Relaxed structures from a DFT study of SiH2 adsorbed on hydroxylated monoclinic ZrO2(-111), with 4.5 bridging OH per nm²

They can include metastable forms and reference structures, such as a clean host or a free molecule. Learned potentials proposed many of the starting structures, and made any amorphous part.

A slab (H14O78SiZr36), relaxed in r2SCAN+rVV10 with the first 45 atoms held:
129
Lattice="11.9703 0 0 -4.9808 11.1149 0 0 0 27" pbc="T T F"
H 0.136 2.003 5.001
H 6.455 5.707 5.001
H 0.808 9.414 5
H 7.439 2.711 5.131
H 1.79 6.416 5.131
H -3.862 10.115 5.135
O -0.314 2.757 5.399
O 6.005 6.461 5.4
O 0.357 10.167 5.4
O 7.946 3.331 5.665
O 2.297 7.037 5.664
O -3.355 10.739 5.665
O 10.665 0.424 6.316
O 5.014 4.129 6.315
O -0.636 7.834 6.316
O 4.149 0.677 6.63
O 8.146 0.699 6.563
Zr 9.684 2.355 6.648
O -1.501 4.382 6.631
O 2.496 4.404 6.561
Zr 4.033 6.059 6.648
O -3.155 8.109 6.562
O 4.819 8.087 6.63
Zr -1.617 9.764 6.647
Zr 3.741 2.632 7.046
Zr -1.91 6.337 7.046
Zr 4.411 10.042 7.046
Zr 6.226 0.108 7.101
Zr 0.575 3.813 7.1
Zr 6.894 7.518 7.101
O 1.75 2.014 7.175
O 8.07 5.719 7.178
O 2.42 9.424 7.178
Zr 0.501 0.4 7.405
Zr 6.821 4.106 7.405
Zr 1.17 7.811 7.405
O 5.89 2.14 7.743
O 0.24 5.845 7.743
O 6.559 9.55 7.743
O -0.659 2.231 8.026
O 5.661 5.936 8.027
O 0.011 9.641 8.027
O 8.57 3.07 8.241
O 2.919 6.775 8.241
O -2.731 10.48 8.24
O 3.801 3.018 8.981
O -1.861 6.701 8.993
O 4.471 10.421 8.987
O 6.685 0.193 9.311
O 1.025 3.905 9.317
O 7.356 7.598 9.325
O 0.238 0.31 9.546
O 6.568 4.022 9.546
O 0.907 7.723 9.542
Zr 5.558 2.03 9.836
Zr -0.092 5.739 9.846
Zr 6.231 9.441 9.854
O 4.25 0.462 10.015
O 4.918 7.876 10.017
O -1.403 4.166 10.061
Zr -0.273 2.332 10.175
Zr 6.038 6.042 10.177
Zr 0.384 9.746 10.169
Zr 8.623 3.551 10.279
Zr 2.969 7.265 10.257
Zr -2.681 10.962 10.256
O 9.737 1.728 10.429
O 4.091 5.437 10.414
O -1.564 9.129 10.408
Zr 8.426 0.152 10.568
Zr 2.773 3.869 10.573
Zr -2.879 7.565 10.595
O 1.806 1.872 10.849
O 8.098 5.562 10.913
O 2.445 9.283 10.875
O 7.296 1.996 11.101
O 1.652 5.707 11.107
O -4.002 9.403 11.114
O 4.55 2.905 11.423
O -1.108 6.601 11.445
O 5.208 10.305 11.45
O -0.203 2.75 12.192
O 6.086 6.53 12.206
O 0.432 10.214 12.193
O 3.344 7.374 12.393
O -2.312 11.063 12.39
O 8.96 3.64 12.501
O 8.083 0.044 12.663
O 2.447 3.756 12.665
O -3.217 7.462 12.694
Zr 1.543 1.763 13.005
Zr 2.184 9.187 13.021
Zr 7.828 5.48 13.055
O 0.25 0.171 13.257
Zr 7.724 2.033 13.293
O 6.58 3.867 13.346
Zr 2.14 5.8 13.315
O 0.937 7.59 13.27
Zr -3.558 9.496 13.333
Zr 4.579 3.26 13.363
Zr -1.064 6.987 13.384
Zr 5.248 10.712 13.396
O 5.78 1.456 13.767
Zr -1.231 3.643 13.794
O 0.198 5.221 13.835
O 4.177 5.227 13.786
Zr 4.971 7.272 13.795
O -1.475 8.928 13.804
Zr -0.69 10.956 13.783
O 9.725 1.552 13.906
O 6.487 8.914 13.866
O 3.319 1.77 14.122
O -2.341 5.478 14.122
O 3.984 9.199 14.111
O 0.5 2.568 14.696
O 6.686 6.285 14.775
O 1.062 9.988 14.759
O 3.02 6.865 15.025
O -2.668 10.559 15.023
H 1.578 10.591 15.304
H 1.856 0.192 15.423
H 7.2 6.844 15.366
H 2.568 7.613 15.43
O 7.91 2.541 15.473
H 0.931 2.965 15.455
H 7.184 3.04 15.862
Si 9.492 2.944 16.198
H 9.863 1.663 16.891
H 8.974 3.795 17.332

A slab (H14O78SiZr36), relaxed in r2SCAN+rVV10 with the first 45 atoms held:
129
Lattice="11.9703 0 0 -4.9808 11.1149 0 0 0 27" pbc="T T F"
H 0.136 2.003 5.001
H 6.455 5.707 5.001
H 0.808 9.414 5
H 7.439 2.711 5.131
H 1.79 6.416 5.131
H -3.862 10.115 5.135
O -0.314 2.757 5.399
O 6.005 6.461 5.4
O 0.357 10.167 5.4
O 7.946 3.331 5.665
O 2.297 7.037 5.664
O -3.355 10.739 5.665
O 10.665 0.424 6.316
O 5.014 4.129 6.315
O -0.636 7.834 6.316
O 4.149 0.677 6.63
O 8.146 0.699 6.563
Zr 9.684 2.355 6.648
O -1.501 4.382 6.631
O 2.496 4.404 6.561
Zr 4.033 6.059 6.648
O -3.155 8.109 6.562
O 4.819 8.087 6.63
Zr -1.617 9.764 6.647
Zr 3.741 2.632 7.046
Zr -1.91 6.337 7.046
Zr 4.411 10.042 7.046
Zr 6.226 0.108 7.101
Zr 0.575 3.813 7.1
Zr 6.894 7.518 7.101
O 1.75 2.014 7.175
O 8.07 5.719 7.178
O 2.42 9.424 7.178
Zr 0.501 0.4 7.405
Zr 6.821 4.106 7.405
Zr 1.17 7.811 7.405
O 5.89 2.14 7.743
O 0.24 5.845 7.743
O 6.559 9.55 7.743
O -0.659 2.231 8.026
O 5.661 5.936 8.027
O 0.011 9.641 8.027
O 8.57 3.07 8.241
O 2.919 6.775 8.241
O -2.731 10.48 8.24
O 3.788 3.004 8.991
O -1.852 6.718 8.991
O 4.454 10.424 8.976
O 6.683 0.204 9.32
O 1.027 3.887 9.316
O 7.362 7.591 9.324
O 0.248 0.312 9.533
O 6.566 4.013 9.553
O 0.919 7.74 9.555
Zr 5.54 2.027 9.832
Zr -0.084 5.745 9.842
Zr 6.232 9.428 9.847
O 4.24 0.462 10.023
O -1.396 4.173 10.041
O 4.913 7.872 10.014
Zr -0.283 2.317 10.14
Zr 6.038 6.041 10.184
Zr 0.397 9.759 10.182
Zr 8.629 3.568 10.255
Zr 2.97 7.275 10.278
Zr -2.686 10.947 10.27
O 9.722 1.754 10.392
O 4.084 5.433 10.424
O -1.552 9.133 10.435
Zr 8.458 0.145 10.586
Zr 2.765 3.869 10.589
Zr -2.881 7.565 10.597
O 1.762 1.859 10.894
O 8.12 5.563 10.903
O 2.457 9.315 10.916
O 7.278 1.981 11.128
O 1.644 5.697 11.096
O -4.001 9.396 11.132
O 4.54 2.898 11.444
O 5.249 10.392 11.356
O -1.104 6.586 11.451
O -0.263 2.763 12.198
O 6.13 6.515 12.191
O 0.462 10.261 12.216
O 8.979 3.604 12.444
O 3.299 7.384 12.405
O -2.289 11.082 12.416
O 2.398 3.74 12.687
O -3.182 7.459 12.705
O 8.234 0.102 12.765
Zr 1.511 1.724 13.028
Zr 7.815 5.493 13.056
Zr 2.171 9.187 13.083
Zr 7.625 2.059 13.211
O 0.264 0.135 13.298
Zr 2.167 5.816 13.321
O 0.923 7.598 13.297
Zr 5.309 10.289 13.342
Zr 4.531 3.285 13.381
O 6.584 3.865 13.385
Zr -1.067 7.002 13.382
Zr -3.504 9.49 13.398
Zr -1.221 3.709 13.678
O 4.177 5.225 13.71
O 5.781 1.493 13.811
O 0.176 5.213 13.806
Zr 5.011 7.322 13.809
O -1.442 8.941 13.817
Zr -0.68 10.969 13.815
O -2.334 5.461 14.13
O 6.65 8.825 14.111
O 3.284 1.788 14.16
O 3.874 9.136 14.295
O 9.242 2.414 14.729
O 0.291 2.563 14.762
O 6.75 6.255 14.773
O 1.048 10.021 14.784
O 2.933 6.734 15.08
O -2.581 10.569 15.078
H 7.258 6.942 15.223
H 1.643 10.56 15.328
H 0.807 3.072 15.396
H 1.948 0.202 15.485
H 2.481 7.484 15.482
H 10.256 0.257 15.733
Si 9.369 1.415 16.012
O 7.868 0.752 16.26
H 7.239 1.301 16.736
H 9.806 2.175 17.205
